Relaxed structures from a DFT study of these cases:
- an O vacancy with added H near the interface of amorphous Al2O3 on amorphous InGaZnO4
- an O vacancy near the interface of amorphous Al2O3 on amorphous InGaZnO4

They can include metastable forms and reference structures, such as a clean host or a free molecule. Learned potentials proposed many of the starting structures, and made any amorphous part.

A periodic cell (Al52Ga20HIn20O157Zn20, charge +2, net moment 1 μB), relaxed in r2SCAN:
270
Lattice="11 0 0 0 11 0 0 0 25.6374" pbc="T T T"
O 0.262 9.879 0.214
Ga 8.299 3.723 0.255
O 7.545 9.45 0.255
In 2.569 3.916 0.43
Zn 6.905 0.241 0.596
Zn 3.536 0.496 0.6
O 5.719 7.137 0.711
In 9.407 9.045 1.005
Ga 5.687 5.238 1.129
O 8.945 5.259 1.147
In 10.923 6.1 1.125
In 3.554 7.419 1.052
O 1.373 7.678 1.113
O 5.867 3.166 1.204
O 3.827 5.321 1.298
O 9.148 2.572 1.466
O 3.07 2.145 1.573
Zn 0.056 2.848 1.569
O 3.345 9.804 1.576
O 0.455 0.931 1.7
Zn 1.468 9.598 1.783
O 0.925 4.444 2.161
O 5.896 0.246 2.364
O 9.671 7.503 2.504
O 8.889 10.482 2.524
Ga 5.755 2.075 2.627
O 6.368 5.452 2.941
Zn 8.428 5.838 2.971
Ga 10.443 0.284 3.066
O 4.271 7.616 3.07
Zn 8.909 2.899 3.284
Ga 2.86 2.004 3.354
In 4.3 9.758 3.406
O 0.493 9.728 3.493
O 1.121 6.699 3.707
O 7.274 2.034 3.781
O 4.555 2.613 3.91
Ga 1.418 4.848 3.917
Ga 10.814 7.961 3.886
In 7.394 10.785 4.009
Zn 4.944 4.533 4.126
O 3.068 0.367 4.273
O 1.553 2.883 4.281
O 9.305 4.489 4.289
In 6.003 7.214 4.268
O 10.082 1.474 4.413
Zn 2.934 7.022 4.353
O 6.035 9.293 4.426
O 3.176 5.079 4.605
O 7.935 6.9 4.97
O 3.006 8.812 5.11
Zn 1.635 10.158 5.092
Zn 10.527 3.319 5.436
Ga 6.859 2.523 5.543
O 6.211 4.226 5.629
O 10.614 8.109 5.675
O 6.093 0.901 5.845
O 0.804 4.855 5.809
O 8.467 10.279 5.764
Zn 4.137 0.783 5.887
In 8.249 5.09 6.055
O 5.014 6.751 6.123
In 2.319 3.345 6.234
O 8.545 2.689 6.396
In 9.892 0.733 6.461
In 8.728 8.256 6.558
O 0.672 10.635 6.646
Zn 0.367 6.542 6.658
In 3.866 8.253 6.934
O 0.367 2.487 7.058
O 4.4 10.35 7.176
Zn 5.612 5.429 7.422
O 9.494 6.298 7.371
In 6.678 10.717 7.514
O 1.732 7.696 7.591
O 7.116 8.681 7.79
O 3.659 4.008 7.883
Ga 0.791 9.324 7.902
O 7.363 4.638 7.959
O 8.596 0.592 8.158
O 6.082 1.867 8.544
In 8.007 2.681 8.557
H 3 4.265 8.607
O 10.103 9.081 8.669
Ga 4.446 2.548 8.854
O 4.199 8.412 9.02
Ga 3.991 10.304 9.031
In 0.294 3.03 9.084
Zn 8.664 5.6 9.055
O 3.42 1.095 9.249
O 5.649 6.151 9.252
O 2 9.769 9.277
O 9.455 3.828 9.592
Zn 2.264 7.721 9.608
O 5.871 10.369 9.628
In 6.297 8.151 9.666
O 0.071 1.123 9.79
O 1.902 3.967 9.915
In 9.422 10.97 10.018
Zn 1.779 0.392 10.248
Ga 9.971 7.954 10.182
O 8.291 7.095 10.252
O 0.478 6.96 10.367
O 4.548 3.508 10.458
Zn 6.25 1.034 10.583
O 8.097 1.557 10.577
Ga 4.713 5.358 10.576
O 3.185 6.505 10.815
Ga 2.901 3.047 11.318
O 9.747 9.409 11.349
In 1.248 5.467 11.652
O 2.212 1.447 11.765
In 9.185 2.848 11.816
O 5.858 8.589 11.941
O 3.315 9.43 11.869
Zn 7.595 6.337 12.049
Ga 4.205 7.63 12.016
O 5.471 6.039 12.131
O 5.231 1.247 12.18
O 0.01 3.737 12.16
O 8.13 4.565 12.384
O 2.871 4.361 12.543
Zn 4.88 10.395 12.518
O 10.11 1.107 12.79
Ga 0.929 1.277 13.071
O 8.278 7.819 13.228
Ga 9.783 8.998 13.163
O 0.515 8.289 13.434
Ga 2.235 9.129 13.363
Zn 4.352 4.982 13.535
O 3.236 7.372 13.524
O 0.549 5.664 13.646
Ga 5.928 2.063 13.653
O 7.784 2.209 13.723
Ga 6.661 8.495 13.772
O 1.503 10.773 13.93
O 5.87 3.864 13.973
Al 0.063 4.031 14.016
Al 7.737 4.099 14.052
O 6.204 10.247 14.066
O 1.029 2.586 14.299
Al 0.612 7.015 14.696
O 9.489 9.97 14.663
In 9.285 1.091 14.814
O 9.441 3.823 14.796
O 7.461 5.626 15.017
O 3.137 9.282 15.092
O 5.722 7.659 15.216
O 5.297 1.498 15.339
Al 3.645 7.557 15.345
O 4.132 5.749 15.38
O 1.971 6.817 15.75
O 10.191 7.273 15.67
Al 1.972 10.479 15.669
Al 6.149 10.979 15.678
O 3.075 3.458 15.812
Al 5.838 5.747 15.846
Al 1.413 2.564 16.062
O 0.66 4.306 16.079
Al 2.441 5.093 16.097
Al 8.611 6.539 16.075
O 7.792 0.345 16.214
Al 9.832 9.017 16.168
O 2.272 1.053 16.288
O 10.545 1.904 16.43
Al 4.593 2.806 16.395
O 8.163 8.298 16.356
O 0.505 9.685 16.358
Al 9.835 3.609 16.64
O 5.758 4.136 16.751
O 5.513 9.794 16.799
Al 6.505 8.273 16.938
O 8.081 2.816 17.209
O 8.913 5.157 17.174
O 3.952 7.701 17.298
O 6.659 6.441 17.353
Al 7.286 4.316 17.616
O 2.735 10.207 17.676
Al 7.885 1.173 17.771
O 4.304 1.979 17.912
O 2.521 5.24 17.861
Al 4.186 9.343 17.86
O 1.535 2.607 18.047
Al 2.644 1.101 18.128
Al 1.003 9.611 18.065
Al 2.728 6.904 18.341
O 10.311 3.53 18.477
O 10.151 9.111 18.455
O 6.476 0.559 18.643
Al 10.881 1.81 18.634
Al 1.148 4.329 18.629
O 1.369 7.983 18.569
O 9.319 0.825 18.729
O 6.729 8.531 18.718
O 0.86 0.222 18.815
O 0.109 5.769 18.861
Al 7.195 6.812 19.141
Al 9.449 5.066 19.19
Al 10.686 7.455 19.247
O 7.458 4.763 19.317
O 8.935 6.859 19.305
Al 5.115 1.547 19.458
O 4.543 9.37 19.638
Al 9.465 10.303 19.614
Al 6.373 9.997 19.791
O 3.342 0.921 19.867
O 3.453 6.759 19.947
O 1.871 4.256 20.33
O 5.948 6.412 20.35
O 0.433 1.922 20.433
O 5.984 2.828 20.442
O 7.991 10.186 20.498
Al 0.958 0.202 20.696
Al 4.837 7.782 20.741
Al 6.149 4.645 20.78
O 2.073 9.775 20.838
O 5.567 0.379 20.875
O 9.76 4.721 20.915
Al 3.753 10.506 20.926
O 0.1 7.488 20.977
O 10.443 10.336 21.041
Al 2.944 5.485 21.053
Al 1.296 3.004 21.452
O 6.185 8.803 21.469
O 4.373 4.587 21.636
Al 1.665 8.173 21.749
Al 6.595 1.677 21.795
Al 0.046 5.789 21.784
O 3.604 8.226 22.014
O 1.809 6.282 22.146
Al 7.594 9.617 22.123
O 8.265 2.339 22.221
O 7.181 4.853 22.301
Al 8.87 4.194 22.363
O 0.974 0.466 22.512
O 2.685 2.449 22.481
O 0.421 3.972 22.606
O 3.866 10.927 22.741
Al 10.601 10.216 22.836
Al 4.143 3.357 22.892
O 7.005 0.102 23.01
O 9.053 9.057 22.977
O 5.612 2.393 23.114
O 9.773 5.923 23.069
Al 2.455 0.839 23.271
O 0.765 8.847 23.256
Al 4.14 7.897 23.634
Al 6.569 5.732 23.724
O 5.022 6.429 23.66
Al 9.259 7.439 23.739
Al 5.352 10.807 23.712
Al 8.68 1.681 23.83
O 9.983 0.502 24.166
O 9.307 3.522 24.187
O 7.576 7.133 24.22
Al 0.092 3.905 24.293
O 5.353 9.109 24.267
O 4.062 3.451 24.666
O 2.822 8.024 24.769
O 2.132 0.471 24.923
Al 5.715 2.638 25.009
Al 1.036 8.361 24.98
O 7.489 1.93 25.149
O 6.676 4.561 25.106
O 5.193 0.79 25.209
O 0.976 5.118 25.194
O 10.259 7.623 25.205
Al 6.535 8.18 25.221
O 0.617 2.542 25.286
Al 0.432 0.706 25.449

A periodic cell (Al52Ga20HIn20O157Zn20, net moment 1 μB), relaxed in r2SCAN:
270
Lattice="11 0 0 0 11 0 0 0 25.6374" pbc="T T T"
O 7.587 9.482 0.205
O 0.291 9.891 0.191
Ga 8.319 3.756 0.275
In 2.583 3.945 0.45
Zn 6.958 0.268 0.604
Zn 3.563 0.524 0.613
O 5.752 7.162 0.664
In 3.595 7.473 1.029
In 9.433 9.064 1.003
Ga 5.713 5.269 1.116
O 8.984 5.288 1.15
O 1.406 7.704 1.121
O 5.894 3.187 1.177
O 3.861 5.374 1.214
In 10.98 6.111 1.227
O 9.164 2.601 1.473
O 3.09 2.171 1.56
Zn 0.078 2.858 1.594
O 3.35 9.833 1.558
O 0.461 0.932 1.692
Zn 1.476 9.628 1.797
O 0.992 4.424 2.171
O 5.903 0.262 2.327
O 9.651 7.547 2.507
O 8.876 10.536 2.463
Ga 5.778 2.094 2.6
O 6.391 5.487 2.905
Zn 8.424 5.875 2.975
O 4.294 7.697 3.017
Ga 10.433 0.3 3.062
Ga 2.891 2.024 3.348
Zn 8.937 2.907 3.313
In 4.313 9.818 3.409
O 0.468 9.734 3.491
O 1 6.64 3.681
O 7.287 2.03 3.753
O 4.585 2.644 3.864
Ga 10.773 7.974 3.925
Ga 1.48 4.792 3.986
In 7.392 10.789 3.992
Zn 4.934 4.556 4.117
O 3.081 0.379 4.237
Zn 2.841 7.111 4.184
O 1.569 2.864 4.271
O 9.313 4.52 4.295
In 5.971 7.224 4.272
O 10.091 1.504 4.393
O 3.225 5.246 4.369
O 6.039 9.304 4.417
O 7.93 6.923 4.943
O 2.97 8.821 5.068
Zn 1.649 10.219 5.072
Ga 6.799 2.514 5.504
Zn 10.481 3.412 5.508
O 6.204 4.236 5.574
O 10.63 8.086 5.72
O 8.512 10.252 5.686
O 6.024 0.894 5.802
O 0.919 4.764 5.882
Zn 4.024 0.939 6.016
In 8.177 5.106 6.036
O 5.056 6.788 6.15
In 2.23 2.871 6.346
In 9.85 0.737 6.426
O 8.481 2.69 6.358
In 8.716 8.257 6.559
O 0.664 10.652 6.628
Zn 0.373 6.466 6.655
In 3.827 8.252 6.894
O 0.183 2.443 7.109
O 4.331 10.363 7.176
Zn 5.53 5.415 7.447
O 9.473 6.266 7.359
In 6.574 10.741 7.503
O 1.722 7.677 7.586
O 3.841 4.173 7.834
O 7.113 8.735 7.796
Ga 0.774 9.301 7.848
O 7.298 4.629 7.941
O 8.521 0.581 8.107
O 6.012 1.855 8.516
In 7.95 2.668 8.505
H 3.179 4.541 8.458
O 10.091 9.058 8.642
Ga 4.369 2.592 8.759
Zn 8.594 5.595 9.031
O 4.151 8.405 8.998
Ga 3.911 10.314 9.026
In 0.234 3.051 9.134
O 3.386 1.14 9.328
O 5.693 6.173 9.302
O 1.955 9.794 9.259
O 9.364 3.811 9.601
Zn 2.269 7.718 9.591
In 6.264 8.183 9.646
O 5.767 10.377 9.659
O 10.966 1.153 9.884
O 1.898 3.922 9.934
In 9.345 10.914 9.939
Zn 1.689 0.413 10.239
Ga 9.987 7.925 10.158
O 8.303 7.083 10.257
O 4.579 3.485 10.428
O 0.511 6.954 10.376
Zn 6.143 1.094 10.534
O 8.025 1.504 10.568
Ga 4.747 5.334 10.587
O 3.203 6.482 10.815
Ga 2.949 2.977 11.278
O 9.786 9.392 11.328
In 1.31 5.426 11.603
In 9.129 2.809 11.741
O 2.188 1.419 11.793
O 3.3 9.412 11.887
Zn 7.591 6.311 12.013
Ga 4.195 7.61 12.024
O 5.836 8.584 11.974
O 10.956 3.742 12.058
O 5.201 1.258 12.208
O 5.472 6.021 12.163
O 8.133 4.541 12.407
O 2.899 4.295 12.519
Zn 4.899 10.387 12.468
O 10.116 1.181 12.86
Ga 0.94 1.297 13.121
Ga 9.78 8.952 13.117
O 8.27 7.787 13.228
O 0.523 8.26 13.444
Ga 2.226 9.132 13.375
Zn 4.342 4.958 13.536
O 3.234 7.356 13.543
Ga 5.92 2.055 13.674
O 0.615 5.592 13.652
O 7.774 2.209 13.782
Al 10.98 3.993 13.835
Ga 6.653 8.482 13.763
O 5.863 3.855 14.009
O 1.472 10.77 13.972
Al 7.74 4.084 14.069
O 6.215 10.239 14.075
O 1.022 2.669 14.32
O 9.484 9.943 14.61
Al 0.636 6.963 14.672
In 9.28 1.069 14.826
O 9.478 3.875 14.809
O 7.457 5.603 15.039
O 3.107 9.263 15.115
O 5.731 7.649 15.232
O 5.304 1.483 15.37
O 4.136 5.735 15.395
Al 3.642 7.542 15.353
O 10.196 7.234 15.624
Al 1.949 10.462 15.704
Al 6.162 10.964 15.683
O 3.073 3.442 15.841
O 1.969 6.788 15.766
Al 5.839 5.731 15.861
Al 1.394 2.566 16.094
Al 2.47 5.082 16.14
Al 8.627 6.506 16.07
Al 9.833 8.982 16.076
O 7.81 0.303 16.233
O 2.249 1.045 16.302
O 10.541 1.9 16.409
Al 4.594 2.789 16.419
O 0.701 4.293 16.386
O 8.189 8.267 16.369
O 0.465 9.675 16.393
Al 9.858 3.603 16.659
O 5.754 4.123 16.782
O 5.518 9.784 16.806
Al 6.517 8.261 16.939
O 8.078 2.793 17.196
O 8.912 5.14 17.188
O 3.959 7.7 17.301
O 6.655 6.433 17.368
Al 7.294 4.291 17.626
O 2.717 10.191 17.68
Al 7.901 1.154 17.78
O 4.297 1.954 17.93
O 2.6 5.242 17.899
Al 4.183 9.344 17.859
O 1.53 2.562 18.105
Al 0.975 9.59 18.104
Al 2.632 1.079 18.152
Al 2.754 6.907 18.361
O 10.274 3.495 18.516
Al 1.126 4.338 18.504
O 6.485 0.547 18.646
O 1.381 7.961 18.577
O 10.178 9.09 18.557
Al 10.888 1.808 18.709
O 6.754 8.527 18.718
O 9.329 0.814 18.751
O 0.091 5.763 18.831
O 0.857 0.206 18.854
Al 7.204 6.806 19.143
Al 9.454 5.045 19.214
O 7.467 4.734 19.326
O 8.934 6.836 19.342
Al 10.689 7.435 19.269
Al 5.117 1.52 19.473
O 4.555 9.357 19.633
Al 9.479 10.301 19.655
Al 6.385 9.985 19.797
O 3.345 0.885 19.884
O 3.47 6.773 19.968
O 1.838 4.282 20.299
O 5.956 6.396 20.341
O 5.996 2.805 20.443
O 0.43 1.908 20.488
O 7.995 10.193 20.515
Al 0.968 0.19 20.734
Al 6.156 4.627 20.775
Al 4.857 7.77 20.752
O 2.066 9.752 20.837
O 5.575 0.358 20.878
O 9.785 4.704 20.935
Al 3.755 10.464 20.948
Al 2.945 5.47 21.029
O 0.121 7.457 20.991
O 10.441 10.352 21.087
Al 1.31 3.034 21.44
O 6.213 8.782 21.459
O 4.376 4.567 21.604
Al 6.612 1.659 21.804
Al 0.081 5.769 21.806
Al 1.676 8.163 21.762
O 3.63 8.279 22.007
Al 7.605 9.612 22.137
O 8.277 2.34 22.226
O 1.853 6.287 22.155
O 7.189 4.856 22.291
Al 8.874 4.202 22.375
O 1.007 0.437 22.54
O 2.698 2.453 22.458
O 0.477 4.001 22.628
O 3.878 10.937 22.749
Al 4.153 3.361 22.886
Al 10.615 10.216 22.873
O 7.001 0.097 23.002
O 9.067 9.06 22.992
O 5.626 2.401 23.105
O 9.793 5.926 23.075
Al 2.478 0.861 23.282
O 0.768 8.826 23.26
O 5.034 6.435 23.583
Al 4.158 7.906 23.623
Al 6.583 5.749 23.71
Al 5.362 10.818 23.723
Al 8.72 1.718 23.844
Al 9.29 7.442 23.756
O 10.001 0.518 24.17
O 9.328 3.541 24.177
O 7.592 7.15 24.191
Al 0.111 3.943 24.314
O 5.371 9.115 24.252
O 4.07 3.457 24.654
O 2.836 8.032 24.747
O 2.16 0.513 24.932
Al 5.731 2.651 25.004
Al 1.048 8.355 24.994
O 7.513 1.948 25.141
O 6.705 4.586 25.087
O 5.216 0.807 25.204
O 0.983 5.155 25.219
O 10.279 7.626 25.221
Al 6.575 8.21 25.202
O 0.616 2.562 25.286
Al 0.457 0.727 25.457

A periodic cell (Al52Ga20HIn20O157Zn20, charge +3), relaxed in HSE06:
270
Lattice="11 0 0 0 11 0 0 0 25.6374" pbc="T T T"
Ga 8.314 3.705 0.296
O 7.585 9.46 0.255
O 0.295 9.896 0.282
In 2.602 3.898 0.453
Zn 6.916 0.237 0.587
Zn 3.571 0.466 0.648
O 5.684 7.217 0.65
Ga 5.807 5.351 0.981
In 9.425 9.053 1.034
In 10.952 6.117 1.111
In 3.586 7.481 1.098
O 1.412 7.671 1.147
O 5.925 3.173 1.179
O 9.017 5.241 1.167
O 3.933 5.274 1.41
O 3.158 2.178 1.62
O 9.074 2.576 1.584
Zn 10.968 2.888 1.599
O 3.393 9.753 1.613
O 0.457 0.978 1.759
Zn 1.505 9.595 1.845
O 0.932 4.45 2.188
O 5.902 0.267 2.342
O 9.727 7.528 2.518
Ga 5.784 2.078 2.582
O 8.898 10.466 2.578
O 6.412 5.53 2.792
Zn 8.485 5.83 2.988
Ga 10.449 0.274 3.093
O 4.268 7.562 3.127
Zn 4.589 4.761 3.303
Ga 2.836 1.952 3.378
Zn 8.743 2.82 3.422
In 4.317 9.749 3.489
O 0.517 9.749 3.551
O 1.095 6.731 3.812
O 7.117 2.006 3.941
O 4.573 2.774 3.882
Ga 1.314 4.887 3.933
Ga 10.814 8.015 3.935
In 7.373 10.809 4.022
O 3.061 0.331 4.121
O 9.463 4.361 4.295
In 6.05 7.131 4.311
O 6.111 9.227 4.324
O 1.63 2.886 4.39
Zn 2.905 7.093 4.429
O 10.052 1.372 4.51
O 3.137 5.106 4.52
O 8.025 6.804 4.905
Zn 1.758 10.294 5.095
O 3.036 8.856 5.198
Ga 5.808 2.696 5.374
Zn 10.781 3.115 5.354
O 6.426 4.383 5.396
O 10.644 8.156 5.748
O 8.374 10.235 5.828
O 5.993 0.929 5.902
O 0.836 4.804 5.852
In 8.373 4.926 5.98
In 2.666 3.726 6.124
O 4.945 6.689 6.07
H 5.17 0.456 6.19
In 9.83 0.578 6.544
In 8.731 8.097 6.568
Zn 0.356 6.469 6.675
O 0.745 10.661 6.719
O 4.532 3.28 6.94
O 9.823 2.676 7.027
In 3.978 8.243 6.957
Zn 5.666 5.191 7.197
O 4.745 10.225 7.17
O 9.495 6.145 7.32
O 1.802 2.531 7.516
In 6.89 10.566 7.537
O 1.776 7.581 7.551
O 7.042 8.464 7.651
O 7.444 4.364 7.832
Ga 0.664 9.079 7.755
Zn 1.714 0.703 8.19
O 8.643 0.471 8.275
O 9.98 8.783 8.409
Ga 4.502 2.374 8.581
In 8.101 2.53 8.603
O 6.165 1.649 8.716
In 0.224 3.176 8.764
Zn 8.616 5.474 8.992
O 5.525 6.001 9.022
Ga 4.417 10.253 8.986
O 4.163 8.424 9.074
O 3.505 0.846 9.16
O 1.693 9.725 9.221
O 0.208 1.166 9.39
In 6.299 7.927 9.511
Zn 2.154 7.72 9.588
O 9.447 3.825 9.679
O 6.135 10.137 9.726
O 4.235 3.487 10.03
O 1.551 4.135 9.987
Ga 9.865 7.941 10.065
O 8.198 7.01 10.173
In 9.735 0.248 10.431
Ga 4.532 5.293 10.38
O 0.375 6.991 10.394
Zn 6.377 0.921 10.613
O 8.167 1.619 10.636
Zn 2.244 10.826 10.715
O 3.136 6.547 10.767
Ga 2.671 3.096 11.053
O 9.713 9.367 11.263
O 2.139 1.468 11.634
In 1.135 5.458 11.64
In 9.19 3.015 11.783
O 5.421 5.91 11.924
O 3.209 9.582 11.871
Zn 7.5 6.342 12.021
Ga 4.215 7.452 12.031
O 5.729 8.518 12.137
O 5.345 1.157 12.195
O 10.977 3.746 12.311
O 2.919 4.341 12.346
O 10.186 1.031 12.466
O 8.115 4.626 12.45
Zn 4.92 10.33 12.595
Ga 0.939 1.306 13.018
Ga 9.757 8.948 13.085
O 8.233 7.826 13.191
O 0.49 8.295 13.446
Ga 2.21 9.135 13.399
Zn 4.337 4.783 13.492
O 3.207 7.445 13.513
Ga 6.011 1.988 13.674
O 7.876 2.197 13.745
O 0.641 5.654 13.68
Ga 6.648 8.488 13.852
O 1.485 10.801 13.93
O 5.906 3.793 13.959
Al 0.066 4.053 14.119
Al 7.744 4.114 14.096
O 6.245 10.249 14.155
O 0.938 2.52 14.329
O 9.481 10.001 14.556
Al 0.616 7.017 14.701
In 9.291 1.086 14.846
O 9.421 3.884 14.859
O 7.42 5.637 15.047
O 3.088 9.284 15.12
O 4.119 5.734 15.299
O 5.696 7.659 15.277
O 5.347 1.501 15.375
Al 3.627 7.557 15.352
O 10.154 7.28 15.619
Al 1.927 10.488 15.689
O 3.072 3.444 15.795
O 1.968 6.821 15.767
Al 6.176 10.983 15.759
Al 5.802 5.77 15.871
O 0.67 4.299 16.044
Al 9.798 9.028 16.043
Al 1.395 2.555 16.081
Al 2.44 5.086 16.086
Al 8.589 6.538 16.096
O 7.834 0.338 16.267
O 2.251 1.051 16.313
O 8.149 8.318 16.338
O 10.504 1.912 16.427
Al 4.593 2.804 16.41
O 0.431 9.712 16.377
Al 9.793 3.605 16.679
O 5.733 4.161 16.769
O 5.504 9.793 16.848
Al 6.497 8.275 16.978
O 8.059 2.843 17.242
O 8.915 5.175 17.204
O 3.946 7.689 17.303
O 6.676 6.442 17.377
Al 7.269 4.357 17.633
O 2.698 10.196 17.682
Al 7.905 1.196 17.815
O 4.294 1.978 17.925
O 2.511 5.235 17.852
Al 4.152 9.336 17.873
Al 2.63 1.095 18.148
O 1.521 2.615 18.056
Al 0.955 9.614 18.094
Al 2.715 6.899 18.346
O 10.317 3.543 18.494
O 1.367 7.984 18.573
O 10.182 9.127 18.584
O 6.482 0.576 18.657
Al 10.893 1.83 18.699
Al 1.158 4.336 18.663
O 6.739 8.527 18.745
O 0.865 0.238 18.848
O 9.333 0.861 18.782
O 0.125 5.776 18.911
Al 9.459 5.081 19.217
Al 7.21 6.817 19.177
O 7.457 4.778 19.338
O 8.947 6.861 19.336
Al 10.695 7.471 19.295
Al 5.116 1.55 19.472
O 4.54 9.376 19.646
Al 9.484 10.339 19.671
Al 6.375 10.003 19.807
O 3.343 0.922 19.879
O 3.463 6.761 19.946
O 1.899 4.26 20.353
O 5.957 6.42 20.378
O 0.465 1.942 20.47
O 5.991 2.833 20.462
O 7.992 10.209 20.512
Al 0.974 0.217 20.735
Al 4.844 7.794 20.745
Al 6.162 4.651 20.793
O 5.568 0.388 20.888
O 9.779 4.73 20.941
O 2.076 9.783 20.873
Al 3.756 10.513 20.938
O 0.109 7.502 21.023
Al 2.963 5.5 21.067
O 10.443 10.396 21.103
Al 1.326 3.021 21.488
O 6.195 8.822 21.47
O 4.39 4.602 21.658
Al 6.613 1.687 21.807
Al 0.063 5.798 21.805
Al 1.675 8.183 21.78
O 3.615 8.223 22.027
Al 7.608 9.634 22.13
O 8.284 2.357 22.247
O 1.824 6.288 22.159
O 7.21 4.861 22.304
Al 8.897 4.198 22.386
O 2.703 2.475 22.533
O 0.998 0.489 22.551
O 0.433 3.979 22.636
O 3.867 10.943 22.75
Al 4.167 3.381 22.915
Al 10.623 10.244 22.879
O 7.02 0.122 23.01
O 9.069 9.084 22.996
O 5.62 2.393 23.132
O 9.801 5.934 23.101
Al 2.475 0.858 23.308
O 0.783 8.868 23.297
Al 4.16 7.911 23.647
Al 6.617 5.774 23.693
O 5.064 6.454 23.67
Al 9.303 7.468 23.748
Al 5.364 10.838 23.69
Al 8.714 1.702 23.848
O 10.012 0.521 24.213
O 9.337 3.526 24.226
O 7.611 7.17 24.214
O 5.373 9.144 24.241
Al 0.119 3.916 24.322
O 4.106 3.495 24.693
O 2.853 8.023 24.8
O 2.159 0.512 24.971
Al 5.728 2.613 25.015
Al 1.07 8.387 25.016
O 6.745 4.628 25.102
O 5.204 0.791 25.209
O 7.512 1.944 25.152
O 1.04 5.106 25.228
O 10.292 7.649 25.227
Al 6.561 8.231 25.179
O 0.619 2.565 25.351
Al 0.458 0.727 25.502
